Relaxed structures from a DFT study of an O vacancy near the interface of amorphous Al2O3 on amorphous In3GaZn2O8

They can include metastable forms and reference structures, such as a clean host or a free molecule. Learned potentials proposed many of the starting structures, and made any amorphous part.

A reaction's end (Al52Ga10H2In30O157Zn20, charge +2), relaxed in r2SCAN:
271
Lattice="11 0 0 0 11 0 0 0 26.1985" pbc="T T T"
O 0.369 10.12 0.208
In 8.331 3.466 0.321
O 7.561 9.438 0.266
In 2.567 3.804 0.587
O 5.616 7.134 0.612
Zn 3.559 0.37 0.746
Zn 6.875 0.16 0.818
Ga 5.78 5.249 0.995
O 9.243 5.155 1.021
O 6.022 3.184 1.149
In 3.54 7.493 1.098
In 9.417 9.139 1.131
O 1.384 7.774 1.182
O 3.909 5.236 1.403
In 0.099 6.093 1.393
Zn 0.071 2.53 1.536
O 9.221 2.22 1.726
O 3.305 9.727 1.756
O 3.359 2.062 1.906
Zn 1.362 9.72 1.948
O 1.078 4.046 2.234
O 9.487 7.471 2.433
O 5.876 0.059 2.518
O 0.859 0.848 2.482
Zn 8.464 5.705 2.708
O 8.85 10.492 2.673
In 5.412 2.083 2.759
O 6.502 5.634 2.789
O 4.051 7.35 3.167
Ga 10.369 0.165 3.444
Ga 2.336 1.538 3.38
Zn 4.319 5.259 3.351
Zn 8.981 2.747 3.542
O 0.268 9.499 3.646
In 4.316 9.538 3.595
O 0.654 6.599 3.66
O 7.261 1.979 3.941
O 9.531 4.538 4.007
Ga 10.235 7.786 4.14
O 4.842 3.462 4.197
O 3.44 0.384 4.337
In 0.751 4.529 4.272
Zn 2.424 7.146 4.28
In 7.275 10.773 4.257
O 6.105 9.024 4.493
In 6.474 6.973 4.585
O 10.123 1.486 4.661
O 2.827 5.291 4.738
O 1.804 2.642 4.774
O 8.567 7.289 5.036
O 2.998 8.728 5.276
Zn 1.236 9.508 5.374
In 6.496 2.937 5.631
O 7.051 5.084 5.607
In 3.459 3.679 5.777
O 10.851 8.173 5.947
O 8.618 10.316 5.857
O 6.048 0.789 5.996
In 9.125 5.015 6.054
Zn 4.083 0.529 6.174
O 0.249 4.926 6.282
Zn 1.322 1.599 6.421
O 5.131 6.782 6.357
In 9.418 1.112 6.607
O 8.279 3.009 6.801
H 5.125 3.748 6.766
O 0.978 10.704 6.838
In 8.884 8.456 6.922
O 3.132 2.075 7.08
Zn 0.468 6.637 7.054
In 3.955 8.251 7.161
Zn 6.23 5.572 7.293
O 10.917 2.226 7.49
H 4.08 5.421 7.738
O 9.363 6.426 7.666
O 4.295 10.267 7.657
O 1.852 7.806 7.886
In 6.431 10.844 7.91
O 7.166 8.823 8.118
Ga 0.934 9.489 8.209
O 8.371 0.678 8.411
O 3.751 4.942 8.512
O 5.795 1.841 8.715
O 10.182 9.146 8.796
In 7.659 2.79 8.865
O 6.766 4.879 8.947
In 3.735 2.714 8.964
In 0.143 3.072 9.304
Zn 8.635 5.646 9.279
O 4.386 8.037 9.341
O 9.264 3.853 9.773
Zn 2.389 7.322 9.773
O 1.784 9.779 9.81
In 3.899 10.091 9.868
O 1.934 3.628 10.036
In 6.611 8.329 10.109
In 9.211 0.015 10.199
O 6.018 10.411 10.157
O 3.352 1.103 10.253
In 4.998 5.18 10.278
Ga 10.256 8.009 10.334
O 10.773 1.319 10.419
O 8.557 7.224 10.429
O 0.611 6.808 10.52
Zn 1.455 0.489 10.716
Zn 5.937 1.423 10.768
O 4.778 3.209 10.793
O 7.88 1.59 10.903
O 3.286 6.222 11.159
O 6.095 6.574 11.276
O 9.891 9.485 11.498
In 1.582 5.061 11.723
Ga 3.477 2.272 11.957
In 9.124 2.868 11.95
O 3.691 9.559 12.022
Zn 7.954 6.359 12.149
O 10.886 3.885 12.274
In 4.498 7.545 12.333
O 2.086 1.069 12.457
O 7.879 4.492 12.507
O 6.274 8.757 12.545
O 5.058 1.341 12.704
O 2.942 3.806 12.825
Zn 5.354 10.419 12.858
O 9.954 1.362 13.306
Ga 9.904 8.957 13.284
O 8.651 7.583 13.472
O 0.601 8.34 13.647
In 2.377 9.508 13.648
Ga 0.765 1.374 13.656
O 0.981 5.598 13.885
Al 10.964 4.197 14.016
O 3.378 7.569 13.996
Ga 5.835 2.085 14.233
O 5.632 3.918 14.19
Al 7.482 4.224 14.213
O 7.657 2.402 14.374
Zn 3.77 4.468 14.371
In 7.117 8.582 14.536
O 6.263 10.524 14.636
O 0.887 2.869 14.706
O 1.154 10.888 14.655
O 9.418 4.532 14.8
Al 0.751 7.026 14.833
O 9.35 9.901 14.795
In 9.082 1.063 15.228
O 7.25 5.691 15.286
O 3.03 9.405 15.704
Al 8.963 5.925 15.839
O 10.196 7.215 15.751
Al 3.605 7.647 15.836
O 5.185 1.594 15.928
O 4.022 5.773 15.867
O 5.61 7.698 15.884
O 1.878 6.867 16.152
Al 6.072 0.079 16.292
O 2.964 3.532 16.254
Al 5.752 5.858 16.34
Al 9.759 8.909 16.269
Al 1.77 10.502 16.314
Al 1.175 2.639 16.474
O 8.063 8.472 16.584
O 10.336 2.066 16.665
Al 2.327 5.197 16.679
O 7.757 0.405 16.775
O 2.005 1.144 16.883
Al 4.488 2.893 16.967
O 0.604 4.299 17.047
O 0.236 9.68 16.965
O 5.711 4.185 17.184
O 8.857 5.115 17.408
O 5.457 9.838 17.372
Al 9.749 3.552 17.452
Al 6.527 8.277 17.457
O 8.002 2.863 17.845
O 3.813 7.752 17.826
O 6.607 6.412 17.922
Al 7.247 4.456 18.073
O 2.548 10.247 18.208
Al 4.055 9.4 18.34
Al 7.873 1.208 18.354
O 2.516 5.308 18.427
O 4.159 2.038 18.451
Al 2.492 1.129 18.718
Al 0.79 9.601 18.7
O 1.382 2.572 18.83
Al 2.693 6.961 18.941
Al 1.094 4.372 19.094
O 6.425 0.586 19.172
O 10.138 3.486 19.235
O 1.302 7.981 19.17
O 6.806 8.554 19.218
O 10.129 9.081 19.324
O 9.293 0.872 19.368
O 0.004 5.731 19.492
O 0.756 0.205 19.576
Al 10.849 1.849 19.569
Al 7.192 6.821 19.659
O 7.481 4.748 19.837
Al 10.64 7.428 19.938
Al 5.025 1.536 19.951
Al 9.4 5.037 20.034
O 8.894 6.808 20.049
O 4.506 9.363 20.13
Al 6.354 9.987 20.294
Al 9.45 10.353 20.288
O 3.324 0.865 20.397
O 3.429 6.784 20.526
O 5.914 6.399 20.841
O 5.879 2.839 20.928
O 1.847 4.31 20.879
O 7.94 10.214 21.09
O 0.407 1.91 21.3
Al 6.098 4.65 21.279
Al 4.809 7.77 21.276
O 5.53 0.361 21.407
Al 0.919 0.194 21.48
Al 3.759 10.463 21.5
Al 2.945 5.498 21.622
O 0.135 7.419 21.649
O 2.04 9.824 21.56
O 9.758 4.67 21.736
O 10.377 10.415 21.767
O 6.156 8.769 21.951
Al 1.388 3.093 22.075
Al 6.426 1.698 22.247
O 4.359 4.573 22.192
Al 1.69 8.155 22.4
Al 0.153 5.762 22.563
O 3.628 8.298 22.57
O 8.117 2.146 22.683
Al 7.558 9.497 22.655
O 7.149 4.78 22.79
O 1.933 6.328 22.791
Al 8.705 3.872 22.907
O 2.777 2.39 22.971
O 0.705 4.075 23.302
O 3.943 10.892 23.331
O 0.983 0.415 23.455
Al 4.132 3.394 23.501
O 8.99 8.857 23.489
Al 10.456 9.984 23.457
O 7.029 10.978 23.632
O 5.569 2.35 23.679
Al 2.619 0.869 23.886
O 0.743 8.793 23.885
O 10.145 5.947 24.003
O 5.025 6.423 24.069
Al 8.349 1.213 24.224
Al 6.564 5.716 24.202
Al 4.135 7.878 24.194
Al 5.374 10.754 24.368
Al 9.315 7.37 24.481
O 9.79 0.279 24.588
O 9.28 3.502 24.554
O 7.596 7.05 24.823
O 5.388 9.052 24.817
Al 10.976 4.108 24.887
O 4.015 3.392 25.286
Al 0.471 0.708 25.358
O 2.831 8.063 25.356
O 6.581 4.551 25.542
O 2.299 0.754 25.573
Al 5.689 2.585 25.587
Al 1.031 8.443 25.647
O 7.442 1.735 25.656
O 0.362 2.465 25.787
Al 6.576 8.161 25.792
O 5.178 0.733 25.853
O 10.262 7.819 25.899
O 1.046 5.053 25.962

A reaction's end (Al52Ga10H2In30O157Zn20, charge +2), relaxed in r2SCAN:
271
Lattice="11 0 0 0 11 0 0 0 26.1985" pbc="T T T"
O 0.371 10.116 0.214
In 8.342 3.457 0.333
O 7.56 9.441 0.271
In 2.587 3.817 0.593
O 5.623 7.127 0.613
Zn 6.862 0.164 0.82
Zn 3.563 0.382 0.756
O 9.258 5.145 1.031
Ga 5.795 5.248 1.02
In 3.546 7.489 1.1
In 9.416 9.124 1.131
O 6.025 3.186 1.159
O 1.386 7.763 1.177
O 3.922 5.235 1.424
In 0.118 6.075 1.413
Zn 0.113 2.544 1.527
O 9.269 2.208 1.716
O 3.32 9.725 1.744
O 3.358 2.084 1.908
Zn 1.384 9.714 1.941
O 1.092 4.067 2.253
O 9.5 7.466 2.442
O 5.862 0.09 2.51
O 0.894 0.872 2.483
Zn 8.478 5.701 2.716
O 8.863 10.485 2.673
In 5.385 2.112 2.782
O 6.521 5.629 2.806
O 4.042 7.353 3.162
Ga 10.397 0.175 3.397
Ga 2.353 1.586 3.411
Zn 4.303 5.258 3.383
Zn 9.041 2.755 3.527
O 0.281 9.502 3.627
In 4.338 9.536 3.584
O 0.673 6.595 3.671
O 7.296 1.986 3.86
O 9.539 4.543 4.029
Ga 10.262 7.781 4.143
In 7.295 10.781 4.228
O 3.449 0.388 4.323
O 4.821 3.49 4.257
In 0.781 4.529 4.312
Zn 2.437 7.163 4.295
O 6.159 9.02 4.412
In 6.51 6.97 4.617
O 10.124 1.453 4.651
O 1.855 2.683 4.814
O 2.838 5.321 4.795
O 8.61 7.259 5.061
O 3.007 8.755 5.274
Zn 1.254 9.535 5.349
In 6.611 2.962 5.53
O 7.025 5.09 5.681
O 6.091 0.768 5.937
O 10.879 8.193 5.945
In 3.525 3.821 5.967
O 8.534 10.312 5.95
Zn 4.128 0.541 6.137
In 9.108 5.061 6.073
O 0.242 4.927 6.308
O 5.19 6.883 6.302
Zn 1.397 1.611 6.413
In 9.5 1.08 6.611
O 8.365 2.989 6.778
H 5.349 3.399 6.79
O 0.928 10.727 6.81
In 8.918 8.432 6.938
O 3.199 2.071 7.097
Zn 0.494 6.64 7.058
In 3.952 8.23 7.161
Zn 5.848 5.387 7.281
O 10.99 2.201 7.508
O 4.365 10.261 7.611
O 9.438 6.456 7.7
H 5.551 2.261 7.758
In 6.55 10.743 7.768
O 1.857 7.829 7.889
O 4.057 4.731 8.162
O 7.226 8.796 8.185
Ga 0.93 9.509 8.183
O 8.405 0.696 8.408
O 5.865 1.804 8.564
In 7.752 2.815 8.837
O 10.191 9.176 8.809
O 6.805 4.824 8.897
In 3.476 2.856 9.02
Zn 8.556 5.701 9.237
In 0.088 3.115 9.284
O 4.391 8.098 9.366
O 9.271 3.924 9.803
Zn 2.373 7.424 9.792
O 1.806 9.814 9.772
In 3.923 10.171 9.797
O 1.837 3.818 9.974
In 4.999 5.161 10.123
O 6.021 10.518 10.124
In 9.212 0.033 10.196
O 3.29 1.16 10.218
In 6.601 8.379 10.16
Ga 10.237 8.031 10.336
O 10.758 1.364 10.436
O 8.548 7.245 10.441
O 0.627 6.89 10.587
Zn 1.429 0.489 10.716
O 4.797 3.168 10.739
Zn 5.944 1.453 10.825
O 7.869 1.655 10.851
O 3.289 6.193 11.051
O 6.075 6.532 11.217
O 9.881 9.514 11.504
In 1.557 5.13 11.734
In 9.139 2.891 11.94
Ga 3.49 2.278 11.972
O 3.678 9.567 11.986
Zn 7.93 6.344 12.123
In 4.478 7.52 12.246
O 10.898 3.898 12.284
O 2.082 1.092 12.443
O 7.885 4.489 12.52
O 6.267 8.755 12.469
O 5.046 1.338 12.72
O 2.953 3.839 12.783
Zn 5.318 10.398 12.854
O 9.953 1.374 13.3
Ga 9.895 8.957 13.28
O 8.633 7.585 13.452
O 0.591 8.329 13.643
In 2.377 9.483 13.622
Ga 0.766 1.371 13.653
O 0.985 5.597 13.894
O 3.406 7.551 13.95
Al 10.973 4.189 14.027
Ga 5.832 2.086 14.246
O 5.63 3.914 14.194
Al 7.484 4.216 14.217
Zn 3.771 4.479 14.347
O 7.652 2.393 14.377
In 7.098 8.555 14.512
O 6.24 10.487 14.619
O 1.162 10.874 14.631
O 0.9 2.86 14.708
O 9.424 4.519 14.813
Al 0.739 7.025 14.838
O 9.351 9.903 14.789
In 9.088 1.062 15.224
O 7.253 5.683 15.287
O 10.187 7.211 15.749
O 3.03 9.384 15.673
Al 8.962 5.916 15.846
Al 3.612 7.633 15.809
O 5.183 1.576 15.927
O 4.023 5.763 15.853
O 5.608 7.684 15.868
O 1.885 6.864 16.136
Al 6.071 0.057 16.278
O 2.966 3.524 16.252
Al 5.751 5.845 16.336
Al 9.751 8.909 16.263
Al 1.776 10.487 16.294
Al 1.184 2.63 16.483
O 8.055 8.466 16.568
O 10.342 2.057 16.662
Al 2.325 5.19 16.67
O 7.753 0.395 16.759
O 2.014 1.127 16.866
O 0.238 9.67 16.949
Al 4.486 2.881 16.964
O 0.603 4.298 17.032
O 5.711 4.173 17.179
Al 9.753 3.546 17.444
O 8.857 5.108 17.413
Al 6.526 8.265 17.45
O 5.456 9.823 17.361
O 8.005 2.852 17.834
O 3.819 7.739 17.814
O 6.604 6.404 17.914
Al 7.247 4.442 18.073
O 2.554 10.23 18.19
Al 7.873 1.195 18.343
Al 4.06 9.385 18.337
O 4.16 2.027 18.447
O 2.517 5.301 18.417
Al 2.494 1.112 18.708
Al 0.794 9.591 18.686
O 1.383 2.564 18.798
Al 2.698 6.953 18.933
Al 1.098 4.364 19.091
O 6.426 0.576 19.163
O 10.143 3.477 19.226
O 1.304 7.972 19.157
O 6.809 8.546 19.21
O 10.133 9.075 19.313
O 9.298 0.86 19.353
O 0.008 5.722 19.488
O 0.768 0.198 19.558
Al 10.853 1.838 19.554
Al 7.194 6.813 19.654
O 7.482 4.74 19.833
Al 5.028 1.527 19.949
Al 10.644 7.421 19.931
Al 9.402 5.03 20.027
O 8.897 6.801 20.037
O 4.508 9.353 20.125
Al 6.357 9.977 20.291
Al 9.452 10.344 20.281
O 3.325 0.853 20.39
O 3.432 6.775 20.52
O 5.918 6.392 20.837
O 5.882 2.832 20.926
O 1.855 4.295 20.868
O 7.943 10.209 21.085
O 0.419 1.903 21.282
Al 6.1 4.643 21.282
Al 4.812 7.76 21.276
O 5.533 0.354 21.401
Al 0.928 0.186 21.47
Al 3.763 10.454 21.497
Al 2.946 5.489 21.615
O 0.136 7.416 21.642
O 2.044 9.813 21.551
O 9.758 4.665 21.729
O 10.384 10.41 21.756
O 6.159 8.765 21.944
Al 1.392 3.085 22.071
Al 6.43 1.69 22.249
O 4.361 4.567 22.188
Al 1.691 8.148 22.398
Al 0.149 5.757 22.559
O 3.631 8.29 22.568
O 8.122 2.146 22.681
Al 7.558 9.498 22.654
O 7.152 4.779 22.793
O 1.931 6.319 22.781
Al 8.709 3.873 22.91
O 2.78 2.387 22.971
O 0.703 4.069 23.294
O 3.947 10.887 23.325
O 0.989 0.41 23.444
Al 10.46 9.982 23.45
Al 4.137 3.392 23.502
O 8.992 8.857 23.482
O 7.03 10.982 23.627
O 5.574 2.35 23.678
Al 2.623 0.864 23.884
O 0.746 8.789 23.881
O 10.137 5.943 23.993
O 5.029 6.419 24.064
Al 8.358 1.22 24.227
Al 6.567 5.712 24.211
Al 4.139 7.874 24.194
Al 5.376 10.755 24.37
Al 9.314 7.37 24.477
O 9.797 0.277 24.581
O 9.286 3.489 24.555
O 7.597 7.052 24.824
O 5.392 9.05 24.814
Al 10.986 4.089 24.887
O 4.023 3.398 25.285
Al 0.477 0.697 25.359
O 2.833 8.053 25.352
O 6.591 4.546 25.55
O 2.304 0.738 25.57
Al 5.697 2.592 25.592
Al 1.031 8.434 25.646
O 7.447 1.736 25.66
O 5.177 0.739 25.848
O 0.374 2.455 25.777
Al 6.578 8.162 25.796
O 10.261 7.818 25.892
O 1.051 5.04 25.963

A reaction's end (Al52Ga10H2In30O157Zn20, charge +2), relaxed in r2SCAN:
271
Lattice="11 0 0 0 11 0 0 0 26.1985" pbc="T T T"
O 0.376 10.162 0.223
In 8.345 3.502 0.341
O 7.58 9.488 0.291
In 2.584 3.88 0.572
O 5.641 7.181 0.627
Zn 6.853 0.205 0.814
Zn 3.566 0.435 0.782
O 9.24 5.218 0.994
Ga 5.8 5.298 1.016
In 3.573 7.569 1.118
In 9.457 9.208 1.112
O 6.04 3.228 1.164
O 1.408 7.831 1.176
In 0.096 6.16 1.299
O 3.926 5.29 1.411
Zn 0.129 2.529 1.552
O 9.27 2.293 1.749
O 3.321 9.799 1.818
O 3.386 2.092 1.969
Zn 1.38 9.769 1.973
O 1.075 4.135 2.143
O 9.49 7.536 2.414
O 5.891 0.132 2.536
O 0.917 0.887 2.555
Zn 8.489 5.758 2.695
O 8.945 10.583 2.654
In 5.428 2.165 2.795
O 6.539 5.662 2.797
O 4.07 7.41 3.171
Zn 4.296 5.308 3.368
Ga 10.435 0.216 3.53
Ga 2.401 1.576 3.483
Zn 9.033 2.782 3.569
O 0.684 6.672 3.615
O 0.276 9.52 3.674
In 4.336 9.607 3.663
O 7.303 1.989 3.943
O 9.555 4.595 4.013
Ga 10.236 7.797 4.122
O 4.85 3.568 4.232
In 0.809 4.645 4.16
In 7.393 10.73 4.162
Zn 2.451 7.217 4.272
O 6.186 9.035 4.391
O 3.471 0.449 4.524
In 6.492 6.975 4.601
O 10.188 1.563 4.738
O 1.851 2.845 4.692
O 2.839 5.387 4.784
O 8.592 7.241 5.03
O 2.997 8.785 5.291
Zn 1.174 9.453 5.404
In 6.582 2.974 5.597
H 5.29 0.528 5.705
O 7.014 5.077 5.705
O 8.811 10.262 5.748
In 3.574 3.867 5.937
O 10.883 8.062 5.945
O 6.225 0.602 5.955
In 9.093 4.997 6.057
O 0.301 4.722 6.269
O 5.162 6.858 6.256
Zn 0.939 2.698 6.388
Zn 2.997 0.351 6.506
In 9.486 1.022 6.668
O 8.357 2.941 6.791
H 5.248 3.109 6.772
In 8.916 8.403 6.899
O 1.183 10.615 6.923
O 2.836 2.237 7.064
Zn 0.477 6.497 7.072
In 3.931 8.196 7.152
Zn 5.88 5.441 7.311
O 4.227 10.279 7.638
O 9.467 6.346 7.663
O 10.903 2.06 7.757
O 1.847 7.68 7.88
O 7.162 8.765 8.003
In 6.374 10.765 7.962
O 4.084 4.67 8.087
Ga 0.936 9.363 8.224
O 8.338 0.587 8.404
O 5.825 1.721 8.788
In 3.856 2.613 8.818
O 10.176 9.061 8.763
In 7.676 2.747 8.852
O 6.788 4.803 8.904
Zn 8.613 5.559 9.238
O 4.423 8 9.263
In 0.145 2.931 9.596
O 9.262 3.792 9.826
Zn 2.282 7.428 9.826
O 1.809 9.55 9.853
In 3.932 10.059 9.878
In 6.564 8.191 9.958
O 3.234 1.035 10.059
In 4.853 5.179 10.065
O 1.967 3.571 10.248
O 6.069 10.274 10.153
Ga 10.157 7.968 10.325
In 9.092 10.981 10.256
O 8.482 7.158 10.373
O 10.766 1.108 10.501
O 0.513 6.783 10.563
Zn 1.463 0.291 10.713
O 4.67 3.214 10.75
Zn 5.872 1.485 10.864
O 7.837 1.596 10.906
O 3.209 6.244 11.052
O 6.008 6.492 11.168
O 9.796 9.42 11.496
Ga 3.093 2.58 11.648
In 1.46 5.214 11.801
O 3.689 9.505 12
In 8.996 2.857 12.066
Zn 7.847 6.373 12.129
O 2.037 1.204 12.336
O 10.825 3.833 12.278
In 4.48 7.46 12.305
O 7.819 4.521 12.563
O 6.229 8.619 12.622
O 5.126 1.238 12.665
O 2.869 3.98 12.83
Zn 5.41 10.35 12.844
O 9.941 1.335 13.324
Ga 9.873 8.918 13.293
O 8.642 7.529 13.482
Ga 0.766 1.38 13.611
In 2.402 9.439 13.642
O 0.585 8.336 13.665
O 0.832 5.622 13.877
Al 10.906 4.164 14.027
O 3.365 7.498 13.983
Ga 5.809 2.03 14.17
O 5.603 3.871 14.239
O 7.65 2.382 14.318
Al 7.427 4.213 14.258
Zn 3.768 4.45 14.385
In 7.095 8.511 14.565
O 1.244 10.903 14.587
O 0.877 2.861 14.694
O 6.298 10.466 14.653
O 9.362 9.885 14.801
O 9.379 4.486 14.856
Al 0.707 7.028 14.864
In 9.068 1.049 15.231
O 7.223 5.684 15.324
O 3.024 9.364 15.696
O 10.169 7.21 15.786
Al 3.597 7.614 15.84
O 5.201 1.569 15.907
O 4.013 5.754 15.898
Al 8.942 5.914 15.863
O 5.588 7.677 15.921
O 1.866 6.837 16.144
Al 6.084 0.058 16.285
O 2.964 3.512 16.253
Al 9.743 8.911 16.284
Al 1.781 10.498 16.279
Al 5.732 5.848 16.387
Al 1.171 2.629 16.462
O 8.049 8.465 16.602
O 10.334 2.059 16.665
Al 2.326 5.176 16.69
O 7.765 0.399 16.786
O 1.996 1.132 16.871
Al 4.501 2.866 16.945
O 0.245 9.683 16.94
O 0.605 4.292 17.038
O 5.707 4.17 17.212
Al 9.751 3.553 17.443
O 8.856 5.12 17.441
O 5.458 9.836 17.385
Al 6.516 8.274 17.477
O 8.007 2.864 17.846
O 3.804 7.747 17.837
O 6.598 6.406 17.951
Al 7.245 4.449 18.097
O 2.555 10.247 18.2
Al 4.055 9.396 18.348
Al 7.878 1.21 18.359
O 4.166 2.017 18.436
O 2.514 5.304 18.434
Al 2.498 1.125 18.706
Al 0.796 9.607 18.68
O 1.392 2.571 18.824
Al 2.688 6.958 18.951
Al 1.095 4.369 19.101
O 6.433 0.594 19.183
O 10.151 3.491 19.229
O 1.301 7.989 19.167
O 6.808 8.558 19.234
O 10.131 9.091 19.308
O 9.302 0.878 19.369
O 0.015 5.738 19.496
O 0.765 0.206 19.565
Al 10.858 1.851 19.56
Al 7.196 6.827 19.674
O 7.485 4.748 19.857
Al 10.645 7.439 19.934
Al 5.027 1.543 19.951
Al 9.406 5.045 20.021
O 8.901 6.815 20.044
O 4.511 9.37 20.138
Al 6.361 9.997 20.301
Al 9.458 10.358 20.286
O 3.323 0.874 20.401
O 3.429 6.795 20.536
O 5.87 2.85 20.939
O 1.861 4.314 20.88
O 5.919 6.411 20.858
O 7.95 10.226 21.094
O 0.422 1.915 21.292
Al 6.103 4.661 21.294
Al 4.815 7.783 21.285
O 5.532 0.372 21.412
Al 0.937 0.201 21.461
Al 3.769 10.476 21.505
Al 2.947 5.51 21.631
O 0.136 7.439 21.649
O 2.052 9.834 21.566
O 9.764 4.687 21.724
O 10.393 10.427 21.761
O 6.164 8.788 21.966
Al 1.397 3.099 22.072
O 4.364 4.595 22.21
Al 6.435 1.707 22.256
Al 1.695 8.167 22.403
Al 0.146 5.776 22.556
O 3.635 8.311 22.579
O 8.123 2.184 22.672
Al 7.562 9.533 22.669
O 7.155 4.809 22.806
O 1.925 6.339 22.794
Al 8.713 3.908 22.907
O 2.783 2.407 22.985
O 0.695 4.082 23.288
O 3.954 10.908 23.339
O 0.992 0.433 23.462
Al 4.14 3.411 23.509
O 9 8.895 23.502
Al 10.469 10.02 23.457
O 7.041 0.031 23.63
O 5.577 2.37 23.691
Al 2.629 0.882 23.893
O 0.754 8.82 23.887
O 10.112 5.952 23.985
O 5.038 6.461 24.088
Al 8.379 1.29 24.232
Al 6.576 5.753 24.216
Al 4.164 7.926 24.203
Al 5.39 10.801 24.375
Al 9.328 7.398 24.477
O 9.802 0.317 24.591
O 9.288 3.478 24.552
O 7.611 7.088 24.837
O 5.423 9.097 24.823
Al 10.987 4.103 24.878
O 4.027 3.424 25.296
Al 0.484 0.738 25.355
O 2.866 8.133 25.368
O 2.313 0.767 25.583
Al 5.705 2.628 25.601
O 6.594 4.586 25.554
Al 1.064 8.495 25.646
O 7.454 1.775 25.671
O 0.386 2.489 25.794
Al 6.604 8.206 25.809
O 5.182 0.774 25.864
O 1.061 5.102 25.895
O 10.293 7.842 25.893
